Relaxed structures from a DFT study of an N vacancy near the interface of Si3N4 on the polar faces of Al0.25Ga0.75N

They can include metastable forms and reference structures, such as a clean host or a free molecule. Learned potentials proposed many of the starting structures, and made any amorphous part.

A periodic cell (Al20Ga55H21N145Si50, net moment 1 μB), relaxed in r2SCAN:
291
Lattice="11.4786 0 0 -0.4415 11.4701 0 -0.3003 -0.2072 23.7841" pbc="T T T"
H 7.27 10.307 0.018
N 10.19 1.204 0.47
N 0.018 6.608 0.608
N 9.16 4.403 0.682
N 6.98 1.981 0.778
N 3.827 2.722 0.831
N 0.74 3.524 0.837
N 6.079 5.032 0.767
N 2.112 8.892 0.847
N 10.552 9.674 0.824
N 4.293 11.083 0.765
N 1.627 0.415 0.938
N 3.089 5.808 0.949
N 8.294 7.37 0.926
N 5.234 8.045 0.906
N 7.459 10.424 1.004
Ga 8.731 2.496 1.238
Al 0.398 1.68 1.347
Al 9.242 10.968 1.308
Ga 6.526 0.278 1.416
Ga 3.351 0.897 1.427
Ga 5.682 3.192 1.394
Ga 10.933 4.857 1.42
Ga 7.825 5.57 1.447
Al 4.752 6.272 1.449
Ga 1.78 7.048 1.395
Ga 10.125 7.856 1.355
Al 0.831 10.186 1.408
Ga 2.569 4.098 1.457
Ga 6.976 8.633 1.541
Ga 3.889 9.333 1.484
N 8.781 2.512 3.249
N 9.22 10.936 3.228
N 0.351 1.752 3.265
N 10.954 4.836 3.327
N 10.092 7.841 3.307
N 0.852 10.075 3.321
N 6.518 0.205 3.364
N 3.483 0.953 3.375
N 5.655 3.32 3.353
N 2.567 4.054 3.404
N 7.817 5.545 3.369
N 4.816 6.328 3.371
N 1.728 7.109 3.386
N 6.939 8.612 3.449
N 3.888 9.32 3.412
Ga 1.677 0.443 3.912
Ga 10.09 1.24 3.936
Ga 6.989 2.011 3.926
Al 3.035 5.825 3.927
Ga 10.539 9.65 3.93
Ga 3.896 2.751 3.982
Ga 0.798 3.512 3.968
Ga 9.19 4.28 3.955
Al 6.079 5.055 3.971
Ga -0.042 6.603 3.996
Ga 8.321 7.34 3.979
Al 5.207 8.078 4.009
Al 2.13 8.856 3.994
Ga 7.447 10.434 3.963
Ga 4.336 11.142 4.026
N 1.688 0.457 5.886
N 10.091 1.224 5.89
N 6.981 1.954 5.897
N 3.89 2.746 5.925
N 0.769 3.538 5.921
N 9.244 4.295 5.904
N 6.1 5.039 5.856
N 2.994 5.839 5.851
N -0.037 6.554 5.946
N 8.328 7.356 5.914
N 5.184 8.126 5.889
N 2.159 8.85 5.896
N 10.53 9.649 5.881
N 7.416 10.452 5.915
N 4.363 11.125 5.979
Al 6.541 0.209 6.525
Ga 8.755 2.494 6.51
Ga 5.664 3.255 6.529
Ga 2.564 4.045 6.52
Al 10.976 4.796 6.521
Ga 7.866 5.553 6.496
Ga 4.769 6.317 6.515
Al 1.716 7.092 6.489
Ga 10.107 7.87 6.529
Ga 6.97 8.641 6.5
Al 3.888 9.362 6.52
Ga 0.827 10.142 6.545
Ga 9.204 10.913 6.538
Ga 3.448 0.959 6.556
Ga 0.379 1.732 6.554
N 6.533 0.21 8.429
N 10.988 4.784 8.416
N 7.822 5.548 8.431
N 1.723 7.092 8.378
N 6.941 8.621 8.444
N 3.92 9.324 8.409
N 3.418 0.995 8.519
N 0.414 1.692 8.525
N 8.753 2.497 8.452
N 5.628 3.279 8.487
N 2.608 4 8.481
N 4.826 6.311 8.473
N 10.102 7.906 8.471
N 0.844 10.186 8.518
N 9.207 10.909 8.489
Ga 9.195 4.307 9.026
Al 6.104 5.027 9.048
Ga -0.042 6.597 9.02
Ga 8.31 7.355 9.01
Al 5.22 8.086 9.027
Ga 10.083 1.229 9.103
Ga 6.976 1.992 9.088
Al 3.896 2.749 9.095
Ga 0.837 3.509 9.126
Ga 3.019 5.809 9.082
Ga 2.152 8.853 9.108
Ga 7.423 10.402 9.079
Ga 4.306 11.129 9.059
Al 1.716 0.447 9.164
Ga 10.557 9.688 9.183
N 9.191 4.308 10.949
N 6.127 4.995 10.942
N -0.018 6.636 10.943
N 8.34 7.375 10.919
N 5.212 8.082 10.914
N 10.064 1.287 11.046
N 3.903 2.755 10.993
N 2.965 5.834 11.027
N 7.427 10.403 11.04
N 4.26 11.043 10.999
N 1.688 0.447 11.089
N 7.036 1.973 11.06
N 0.814 3.484 11.126
N 2.181 8.802 11.075
N 10.558 9.749 11.201
Ga 10.966 4.859 11.518
Ga 6.461 0.159 11.585
Al 0.348 1.694 11.645
Al 8.784 2.572 11.569
Ga 5.667 3.223 11.628
Ga 7.858 5.617 11.581
Ga 4.781 6.268 11.551
Ga 10.096 7.896 11.589
Ga 6.984 8.59 11.563
Al 3.93 9.263 11.604
Ga 3.476 0.962 11.704
Al 1.673 7.065 11.662
Ga 9.127 11.016 11.746
Ga 2.602 4.048 11.763
Ga 0.943 10.111 11.865
H 0.218 1.473 13.219
H 3.731 1.121 13.285
N 6.079 -0.015 13.415
N 8.943 2.934 13.375
N 10.793 5.198 13.445
N 5.003 6.107 13.448
N 8.078 5.772 13.499
N 1.403 7.147 13.53
N 9.996 7.82 13.484
N 6.988 8.28 13.455
N 2.951 4.252 13.631
N 4.065 8.688 13.554
N 5.57 3.135 13.721
N 9.012 -0.027 13.79
N 1.577 9.824 13.814
H 6.542 3.381 13.942
H -0.018 4.526 13.863
Si 9.146 4.558 13.923
H 4.268 9.624 13.945
Si 8.407 7.416 14.012
Si 5.496 7.611 14.043
Si -0.205 6.842 14.086
Si 4.545 4.65 14.199
H 0.425 2.613 14.254
Si 2.39 8.337 14.307
H 9.307 10.948 14.341
Si 5.589 1.327 14.439
Si 8.825 1.698 14.543
Si 6.944 11.164 14.476
N 0.534 3.351 14.965
N 7.249 1.37 15.124
Si 2.162 3.856 15.083
Si 0.911 10.594 15.116
N 1.518 0.8 15.369
N 9.193 4.295 15.587
N 10.689 10.608 15.566
N 10.076 1.787 15.745
N 3.368 2.724 15.695
N 8.49 7.863 15.73
N 4.653 0.449 15.773
N -0.377 6.795 15.838
N 5.704 7.646 15.755
N 6.588 10.17 15.792
N 4.682 4.844 15.928
Si 10.594 3.4 15.992
N 2.809 8.037 15.998
Si -0.107 0.784 16.131
Si 3.017 1.167 16.145
H 9.037 5.082 16.202
N 1.924 5.222 16.183
Si 7.048 8.586 16.303
Si 4.376 7.921 16.735
Si 4.521 3.36 16.829
Si 9.85 7.603 16.754
N 1.341 10.051 16.763
Si 5.27 10.86 16.784
H 6.415 2.087 16.903
Si 0.437 5.652 16.926
Si 3.399 5.403 17.022
Si -0.304 10.207 17.19
N 11.061 4.133 17.429
N 4.258 9.558 17.398
Si 2.526 9.146 17.474
N 5.689 2.384 17.562
H 6.989 6.095 17.672
N 2.59 1.363 17.789
N 10.428 8.885 17.847
N -0.127 0.33 17.868
N 4.025 6.705 17.928
N 6.858 0.134 18.029
N 3.464 4.023 18.038
N 9.556 6.477 17.986
N 7.108 8.777 18.013
H 2.043 0.625 18.203
H 8.72 2.193 18.643
Si 8.066 6.053 18.68
Si 7.382 10.375 18.736
Si 2.663 2.746 18.788
Si 10.096 3.928 18.905
Si 5.92 1.311 18.995
N 9.669 2.24 19.001
N 8.409 4.473 19.231
Si 10.82 6.671 19.238
N 2.058 8.838 19.198
Si 10.372 0.707 19.278
N 8.994 10.685 19.348
Si 10.13 9.317 19.538
Si 4.225 6.333 19.647
Si 6.513 8.132 19.573
N 4.991 -0.032 19.803
N 1.307 3.048 19.837
N -0.43 5.063 19.831
N 3.825 2.328 19.962
N 5.387 4.954 20.007
Si 1.432 7.367 20.01
N 2.457 5.945 20.09
N 7.522 6.882 20.111
N 4.89 7.951 20.102
N 6.409 2.534 20.203
N 9.912 7.81 20.224
N 6.65 9.765 20.174
Si 7.112 4.109 20.283
N 2.152 0.355 20.358
Si 1.722 10.105 20.425
Si 1.146 4.688 20.469
N -0.011 9.926 20.477
Si 3.786 0.773 20.643
Si 4.894 3.411 20.596
Si 4.792 9.765 20.644
Si 1.131 1.621 20.914
N 10.996 0.948 21.006
H -0.372 10.733 21.004
Si 8.712 7.394 21.344
N 3.144 9.905 21.506
N 0.747 7.5 21.74
H 0.184 8.352 21.704
Si 7.26 10.105 21.778
N 8.367 0.299 22.003
N 7.337 4.359 22.031
N 0.759 4.856 22.186
N 9.555 6.035 22.235
N 8.194 8.758 22.204
H 7.561 0.845 22.33
N 4.076 0.963 22.325
N 4.501 3.669 22.258
N 5.529 10.167 22.254
Si 9.806 1.27 22.37
N 1.668 2.318 22.401
N 10.101 3.052 22.371
H 5.453 6.163 22.404
Si -0.17 6.263 22.591
Si 8.949 4.418 22.691
Si 5.755 4.772 22.797
Si 4.047 10.844 22.799
Si 3.422 2.432 22.894
Si 0.365 3.372 22.896
H 1.862 8.628 23.608
H 10.188 9.435 23.584
H 7.942 7.326 23.699
H 4.966 7.891 23.669

A periodic cell (Al20Ga55H21N145Si50, charge +1), relaxed in r2SCAN:
291
Lattice="11.4786 0 0 -0.4415 11.4701 0 -0.3003 -0.2072 23.7841" pbc="T T T"
H 7.277 10.31 0.022
N 10.195 1.208 0.472
N 0.028 6.62 0.586
N 9.166 4.41 0.683
N 6.985 1.985 0.776
N 3.832 2.725 0.834
N 0.745 3.528 0.839
N 6.084 5.034 0.772
N 2.119 8.899 0.848
N 10.559 9.682 0.826
N 4.298 11.086 0.77
N 1.633 0.421 0.936
N 3.095 5.812 0.94
N 8.3 7.374 0.927
N 5.24 8.049 0.912
N 7.465 10.427 1.007
Ga 8.733 2.501 1.249
Al 9.247 10.972 1.317
Ga 6.534 0.283 1.424
Ga 3.354 0.901 1.437
Al 0.404 1.683 1.356
Ga 5.687 3.193 1.403
Ga 10.941 4.863 1.421
Ga 1.79 7.053 1.396
Ga 10.131 7.865 1.356
Al 0.837 10.194 1.415
Ga 2.577 4.105 1.462
Ga 7.83 5.576 1.454
Al 4.756 6.277 1.455
Ga 6.982 8.637 1.549
Ga 3.897 9.337 1.495
N 9.226 10.943 3.233
N 0.357 1.759 3.27
N 8.787 2.519 3.253
N 10.96 4.845 3.326
N 10.1 7.847 3.306
N 0.859 10.082 3.325
N 6.525 0.211 3.369
N 3.488 0.96 3.381
N 5.661 3.326 3.358
N 2.574 4.062 3.408
N 7.823 5.551 3.374
N 4.82 6.333 3.375
N 1.734 7.115 3.384
N 3.895 9.326 3.42
N 6.946 8.618 3.455
Ga 1.683 0.45 3.922
Ga 10.097 1.247 3.944
Ga 6.995 2.017 3.935
Al 3.041 5.832 3.935
Ga 10.546 9.657 3.936
Ga 3.901 2.758 3.989
Ga 0.804 3.519 3.973
Ga 9.197 4.288 3.961
Al 6.084 5.061 3.978
Ga -0.035 6.612 4
Ga 8.328 7.347 3.984
Al 5.213 8.084 4.016
Al 2.135 8.863 4
Ga 7.454 10.44 3.97
Ga 4.342 11.149 4.034
N 1.694 0.465 5.895
N 10.098 1.233 5.897
N 6.988 1.962 5.905
N 3.896 2.755 5.932
N 0.775 3.547 5.927
N 9.251 4.303 5.909
N 6.106 5.047 5.863
N 2.999 5.847 5.858
N -0.031 6.562 5.95
N 8.335 7.364 5.919
N 5.191 8.134 5.895
N 2.164 8.858 5.902
N 10.537 9.657 5.887
N 7.423 10.46 5.922
N 4.369 11.134 5.986
Al 6.548 0.217 6.531
Ga 8.761 2.502 6.516
Ga 5.67 3.263 6.535
Ga 2.57 4.054 6.525
Al 10.982 4.805 6.526
Ga 7.873 5.561 6.501
Ga 4.776 6.325 6.52
Al 1.721 7.101 6.495
Ga 10.113 7.878 6.534
Ga 6.976 8.648 6.504
Al 3.894 9.37 6.525
Ga 9.211 10.921 6.542
Ga 3.454 0.969 6.563
Ga 0.386 1.741 6.561
Ga 0.833 10.151 6.552
N 6.539 0.219 8.436
N 10.993 4.795 8.424
N 7.83 5.558 8.438
N 1.729 7.102 8.386
N 6.948 8.628 8.45
N 3.926 9.333 8.416
N 3.424 1.007 8.529
N 0.421 1.703 8.535
N 8.76 2.506 8.461
N 5.634 3.288 8.496
N 2.614 4.01 8.488
N 4.831 6.32 8.481
N 10.109 7.915 8.478
N 0.851 10.199 8.529
N 9.215 10.919 8.495
Ga 9.2 4.316 9.03
Ga -0.036 6.608 9.026
Ga 8.317 7.364 9.015
Al 5.227 8.095 9.03
Ga 10.09 1.238 9.108
Ga 6.982 2 9.092
Al 3.902 2.761 9.1
Ga 0.843 3.521 9.128
Al 6.11 5.037 9.05
Ga 3.025 5.819 9.085
Ga 2.159 8.864 9.111
Ga 7.431 10.41 9.078
Ga 4.312 11.139 9.059
Al 1.723 0.46 9.173
Ga 10.563 9.698 9.184
N 6.134 5.007 10.946
N 8.349 7.386 10.928
N 5.219 8.093 10.921
N 3.907 2.77 11.006
N 9.197 4.318 10.959
N 2.971 5.844 11.035
N -0.012 6.649 10.955
N 7.436 10.41 11.041
N 4.265 11.055 11.002
N 1.699 0.464 11.113
N 10.074 1.297 11.056
N 7.042 1.981 11.069
N 0.817 3.501 11.132
N 2.188 8.813 11.083
N 10.566 9.76 11.21
Ga 10.97 4.872 11.517
Ga 4.788 6.278 11.55
Ga 6.471 0.163 11.582
Al 8.79 2.579 11.572
Ga 5.677 3.237 11.63
Ga 7.863 5.627 11.58
Ga 10.101 7.91 11.592
Ga 6.99 8.601 11.566
Al 3.937 9.274 11.605
Ga 3.494 0.976 11.699
Al 0.353 1.714 11.654
Al 1.681 7.077 11.663
Ga 9.133 11.025 11.743
Ga 2.602 4.062 11.764
Ga 0.949 10.121 11.863
H 0.224 1.532 13.235
H 3.836 1.156 13.304
N 6.073 -0.044 13.407
N 8.95 2.94 13.384
N 10.799 5.211 13.461
N 8.082 5.78 13.504
N 4.999 6.112 13.452
N 1.414 7.154 13.542
N 10.003 7.83 13.5
N 6.991 8.286 13.462
N 2.936 4.263 13.649
N 4.07 8.694 13.562
N 5.561 3.147 13.718
N 9.006 -0.02 13.795
N 1.584 9.831 13.82
H -0.007 4.542 13.861
Si 9.144 4.563 13.925
H 4.281 9.633 13.943
H 6.53 3.384 13.957
Si 8.407 7.421 14.013
Si 5.498 7.616 14.043
Si -0.193 6.858 14.074
Si 4.545 4.655 14.197
H 0.406 2.649 14.26
Si 2.402 8.35 14.309
H 9.3 10.954 14.342
Si 5.543 1.31 14.399
Si 8.804 1.698 14.541
Si 6.934 11.166 14.473
N 0.526 3.36 15.003
N 7.221 1.373 15.102
Si 2.168 3.839 15.096
Si 0.907 10.597 15.115
N 1.509 0.804 15.369
N 9.188 4.304 15.595
N 10.685 10.607 15.569
N 3.363 2.716 15.703
N 8.49 7.866 15.735
N 4.638 0.437 15.769
N 10.057 1.783 15.759
N 5.706 7.645 15.759
N 6.585 10.174 15.794
N 4.677 4.839 15.93
N -0.364 6.816 15.869
Si 10.567 3.387 16.001
N 2.81 8.036 16.006
Si -0.115 0.783 16.13
Si 3.012 1.155 16.149
H 9.007 5.084 16.21
N 1.925 5.233 16.22
Si 7.045 8.592 16.302
Si 4.382 7.924 16.739
Si 4.523 3.349 16.827
Si 0.393 5.584 16.807
Si 9.831 7.623 16.773
N 1.337 10.056 16.766
Si 5.268 10.865 16.781
H 6.405 2.069 16.891
Si 3.424 5.401 17.037
Si -0.306 10.213 17.192
N 11.05 4.161 17.438
N 4.259 9.559 17.404
Si 2.531 9.153 17.46
N 5.69 2.375 17.558
H 6.974 6.082 17.662
N 2.587 1.357 17.792
N -0.13 0.333 17.871
N 4.04 6.705 17.935
N 10.422 8.892 17.853
N 6.856 0.135 18.028
N 3.467 4.015 18.037
N 9.541 6.47 17.982
N 7.112 8.777 18.014
H 2.045 0.62 18.214
H 8.708 2.196 18.676
Si 8.042 6.044 18.676
Si 7.379 10.378 18.736
Si 2.665 2.739 18.79
Si 10.081 3.927 18.932
Si 5.919 1.306 18.995
N 9.674 2.244 18.987
N 8.406 4.473 19.238
N 2.047 8.828 19.191
Si 10.374 0.709 19.283
Si 10.75 6.656 19.259
N 8.991 10.691 19.351
Si 10.125 9.332 19.543
Si 4.251 6.325 19.649
Si 6.512 8.139 19.575
N 4.987 -0.034 19.802
N 1.297 3.042 19.827
N -0.43 5.062 19.834
N 3.82 2.327 19.967
N 5.395 4.947 20.004
Si 1.489 7.351 19.973
N 2.464 5.919 20.066
N 7.523 6.884 20.106
N 4.892 7.948 20.107
N 6.408 2.529 20.202
N 9.908 7.817 20.222
N 6.648 9.769 20.174
Si 7.11 4.1 20.295
N 2.15 0.35 20.357
Si 1.719 10.103 20.438
Si 1.149 4.669 20.475
N -0.016 9.922 20.492
Si 3.785 0.771 20.647
Si 4.893 3.405 20.602
Si 4.791 9.768 20.648
Si 1.129 1.615 20.917
N 10.993 0.946 21.006
H -0.372 10.739 21.01
Si 8.703 7.39 21.35
N 3.14 9.897 21.507
N 0.724 7.458 21.628
H 0.176 8.321 21.598
Si 7.257 10.11 21.781
N 8.365 0.3 22.008
N 7.339 4.356 22.034
N 0.762 4.848 22.181
N 9.557 6.03 22.218
N 8.194 8.76 22.195
N 4.075 0.961 22.326
N 4.503 3.669 22.26
N 5.526 10.167 22.254
H 7.564 0.841 22.356
Si 9.805 1.268 22.385
N 1.67 2.318 22.396
N 10.104 3.052 22.368
H 5.459 6.16 22.401
Si -0.173 6.248 22.579
Si 8.949 4.412 22.698
Si 5.755 4.771 22.808
Si 4.048 10.845 22.809
Si 3.426 2.43 22.901
Si 0.367 3.365 22.902
H 1.886 8.656 23.61
H 10.2 9.448 23.586
H 7.941 7.328 23.701
H 4.971 7.897 23.675

A periodic cell (Al20Ga55H21N145Si50, charge +3), relaxed in r2SCAN:
291
Lattice="11.4786 0 0 -0.4415 11.4701 0 -0.3003 -0.2072 23.7841" pbc="T T T"
H 7.268 10.306 0.016
N 10.2 1.203 0.468
N 0.032 6.618 0.581
N 9.17 4.406 0.68
N 6.988 1.983 0.798
N 3.835 2.722 0.833
N 0.745 3.526 0.838
N 6.084 5.031 0.768
N 2.124 8.898 0.838
N 10.562 9.679 0.816
N 4.301 11.084 0.768
N 8.301 7.37 0.918
N 5.241 8.046 0.903
N 1.639 0.427 0.971
N 3.09 5.805 0.976
N 7.466 10.422 0.999
Ga 8.745 2.501 1.252
Al 9.248 10.965 1.315
Ga 6.539 0.27 1.43
Ga 3.381 0.901 1.449
Al 0.388 1.694 1.363
Ga 5.687 3.199 1.41
Ga 10.94 4.865 1.424
Ga 1.774 7.065 1.404
Ga 10.127 7.863 1.353
Al 0.834 10.174 1.416
Ga 2.567 4.077 1.47
Ga 7.835 5.574 1.453
Al 4.778 6.28 1.458
Ga 6.986 8.633 1.547
Ga 3.902 9.333 1.496
N 8.792 2.514 3.248
N 9.23 10.938 3.228
N 0.362 1.754 3.269
N 10.965 4.841 3.325
N 10.104 7.844 3.3
N 0.864 10.083 3.318
N 6.529 0.208 3.369
N 3.49 0.957 3.384
N 5.665 3.32 3.358
N 2.578 4.062 3.406
N 7.825 5.547 3.369
N 4.819 6.329 3.369
N 1.741 7.112 3.378
N 3.899 9.324 3.417
N 6.949 8.613 3.45
Ga 1.686 0.446 3.937
Ga 10.097 1.238 3.946
Ga 7.001 2.012 3.941
Al 3.045 5.831 3.948
Ga 10.547 9.652 3.936
Ga 3.908 2.755 3.995
Ga 0.804 3.517 3.978
Ga 9.199 4.286 3.961
Al 6.09 5.058 3.979
Ga -0.036 6.608 4.002
Ga 8.332 7.343 3.984
Al 5.217 8.083 4.016
Al 2.142 8.863 4.003
Ga 7.459 10.433 3.972
Ga 4.348 11.143 4.039
N 1.699 0.461 5.899
N 10.103 1.229 5.894
N 6.993 1.959 5.905
N 3.899 2.751 5.933
N 0.782 3.542 5.926
N 9.255 4.299 5.905
N 6.109 5.044 5.862
N 3.002 5.843 5.861
N -0.025 6.559 5.947
N 8.341 7.36 5.915
N 5.194 8.129 5.893
N 2.168 8.853 5.9
N 10.544 9.653 5.883
N 7.427 10.456 5.92
N 4.373 11.131 5.987
Al 6.554 0.213 6.531
Ga 8.768 2.499 6.516
Ga 5.676 3.261 6.537
Ga 2.574 4.051 6.531
Al 10.986 4.802 6.525
Ga 7.878 5.558 6.499
Ga 4.78 6.322 6.523
Al 1.725 7.097 6.498
Ga 10.118 7.875 6.532
Ga 6.982 8.642 6.502
Al 3.898 9.365 6.525
Ga 9.217 10.917 6.54
Ga 3.459 0.964 6.568
Ga 0.39 1.736 6.564
Ga 0.837 10.146 6.555
N 6.545 0.214 8.437
N 10.999 4.79 8.423
N 7.835 5.554 8.436
N 1.734 7.097 8.389
N 6.953 8.623 8.446
N 3.931 9.329 8.418
N 3.432 1.003 8.535
N 0.427 1.699 8.538
N 8.766 2.501 8.46
N 5.638 3.284 8.497
N 2.619 4.005 8.493
N 4.835 6.316 8.482
N 10.115 7.91 8.476
N 0.858 10.195 8.531
N 9.223 10.915 8.492
Ga 9.206 4.312 9.024
Al 6.116 5.034 9.046
Ga -0.032 6.603 9.023
Ga 8.323 7.36 9.009
Al 5.233 8.091 9.027
Ga 10.096 1.234 9.107
Ga 6.989 1.996 9.085
Al 3.908 2.758 9.1
Ga 0.846 3.516 9.127
Ga 3.03 5.815 9.083
Ga 2.163 8.859 9.109
Ga 7.44 10.403 9.068
Ga 4.319 11.133 9.053
Al 1.728 0.456 9.174
Ga 10.568 9.692 9.178
N 6.14 5.004 10.946
N 8.354 7.383 10.925
N 5.224 8.087 10.921
N 3.914 2.766 11.017
N 9.201 4.314 10.955
N 2.979 5.838 11.042
N -0.008 6.644 10.954
N 7.446 10.403 11.032
N 4.272 11.049 11.007
N 1.711 0.462 11.125
N 10.082 1.293 11.056
N 7.047 1.976 11.066
N 0.824 3.497 11.138
N 2.192 8.806 11.084
N 10.573 9.755 11.207
Ga 10.972 4.869 11.512
Ga 4.798 6.275 11.54
Ga 6.488 0.157 11.557
Al 8.796 2.576 11.565
Ga 5.691 3.236 11.623
Ga 7.872 5.624 11.568
Ga 10.106 7.905 11.584
Ga 6.996 8.598 11.557
Al 3.94 9.265 11.599
Ga 3.509 0.97 11.681
Al 0.357 1.712 11.659
Al 1.683 7.071 11.656
Ga 9.142 11.019 11.733
Ga 2.606 4.057 11.753
Ga 0.951 10.114 11.853
H 0.227 1.535 13.243
H 3.931 1.178 13.323
N 6.097 -0.05 13.389
N 8.943 2.939 13.379
N 10.792 5.207 13.458
N 8.078 5.782 13.498
N 5.006 6.107 13.453
N 1.421 7.135 13.545
N 10.005 7.822 13.495
N 6.992 8.29 13.46
N 4.071 8.685 13.563
N 5.571 3.148 13.726
N 2.952 4.267 13.669
N 9.013 -0.029 13.791
N 1.58 9.812 13.821
H -0.019 4.533 13.857
Si 9.14 4.559 13.922
H 6.545 3.373 13.961
Si 8.407 7.424 14.009
Si 5.503 7.621 14.043
H 4.275 9.623 13.951
Si -0.196 6.846 14.076
Si 4.577 4.648 14.209
H 0.411 2.652 14.261
Si 2.404 8.338 14.308
H 9.311 10.947 14.333
Si 5.517 1.296 14.359
Si 8.809 1.689 14.525
Si 6.946 11.149 14.467
N 0.521 3.365 15.006
N 7.213 1.357 15.073
Si 2.145 3.869 15.121
Si 0.902 10.585 15.114
N 1.512 0.795 15.361
N 9.179 4.305 15.594
N 10.682 10.605 15.568
N 10.054 1.783 15.748
N 3.339 2.736 15.711
N 8.492 7.868 15.73
N 4.635 0.442 15.754
N 5.709 7.638 15.759
N 6.577 10.166 15.787
N 4.688 4.839 15.938
N -0.364 6.812 15.868
Si 10.555 3.39 16.003
N 2.815 8.03 16.009
Si -0.121 0.783 16.119
Si 3.012 1.152 16.131
H 8.997 5.088 16.206
N 1.922 5.244 16.241
Si 7.047 8.586 16.301
Si 4.388 7.92 16.742
Si 4.533 3.354 16.83
Si 0.385 5.601 16.843
Si 9.832 7.623 16.765
N 1.334 10.05 16.765
Si 5.27 10.867 16.774
H 6.412 2.066 16.895
Si 3.428 5.404 17.047
Si -0.309 10.214 17.191
N 11.05 4.152 17.442
N 4.253 9.563 17.393
N 5.678 2.352 17.55
Si 2.526 9.148 17.46
H 6.97 6.071 17.666
N 2.586 1.355 17.779
N 10.423 8.889 17.85
N -0.12 0.341 17.867
N 4.048 6.705 17.94
N 6.85 0.128 18.021
N 3.476 4.011 18.039
N 9.54 6.465 17.973
N 7.112 8.774 18.011
H 1.952 0.657 18.143
Si 8.046 6.039 18.673
Si 7.381 10.376 18.73
Si 2.675 2.729 18.791
Si 10.084 3.918 18.926
Si 5.912 1.295 18.996
H 8.662 2.21 19.018
N 9.676 2.241 18.99
N 8.416 4.475 19.249
Si 10.753 6.643 19.241
N 2.051 8.819 19.192
Si 10.378 0.704 19.279
N 8.995 10.688 19.342
Si 10.129 9.328 19.538
Si 6.522 8.138 19.574
Si 4.265 6.325 19.652
N 4.995 -0.051 19.804
N 1.323 3.034 19.841
N -0.416 5.056 19.832
N 3.855 2.305 19.94
N 5.405 4.941 20.002
Si 1.517 7.348 19.988
N 2.48 5.913 20.071
N 7.534 6.884 20.105
N 4.902 7.944 20.108
N 6.426 2.529 20.188
N 9.923 7.805 20.212
N 6.656 9.767 20.173
N 2.155 0.346 20.347
Si 7.116 4.112 20.298
Si 1.721 10.099 20.434
Si 1.16 4.664 20.476
N -0.012 9.914 20.49
Si 3.79 0.755 20.643
Si 4.904 3.396 20.597
Si 4.801 9.758 20.651
Si 1.13 1.601 20.919
N 10.999 0.931 21.011
H -0.372 10.727 21.013
Si 8.717 7.385 21.349
N 3.144 9.894 21.505
N 0.731 7.449 21.62
H 0.184 8.313 21.587
Si 7.268 10.108 21.779
N 8.368 0.302 21.997
N 7.34 4.353 22.037
N 0.776 4.84 22.184
N 9.566 6.023 22.213
N 8.215 8.762 22.186
H 7.561 0.848 22.321
N 4.081 0.955 22.321
N 4.502 3.66 22.252
N 5.534 10.158 22.255
Si 9.809 1.262 22.383
N 1.669 2.297 22.407
N 10.109 3.047 22.364
H 5.448 6.153 22.395
Si -0.168 6.24 22.577
Si 8.954 4.408 22.697
Si 5.757 4.768 22.804
Si 4.056 10.837 22.807
Si 3.431 2.421 22.9
Si 0.364 3.356 22.9
H 1.892 8.65 23.601
H 10.195 9.441 23.576
H 7.941 7.321 23.693
H 4.976 7.899 23.667
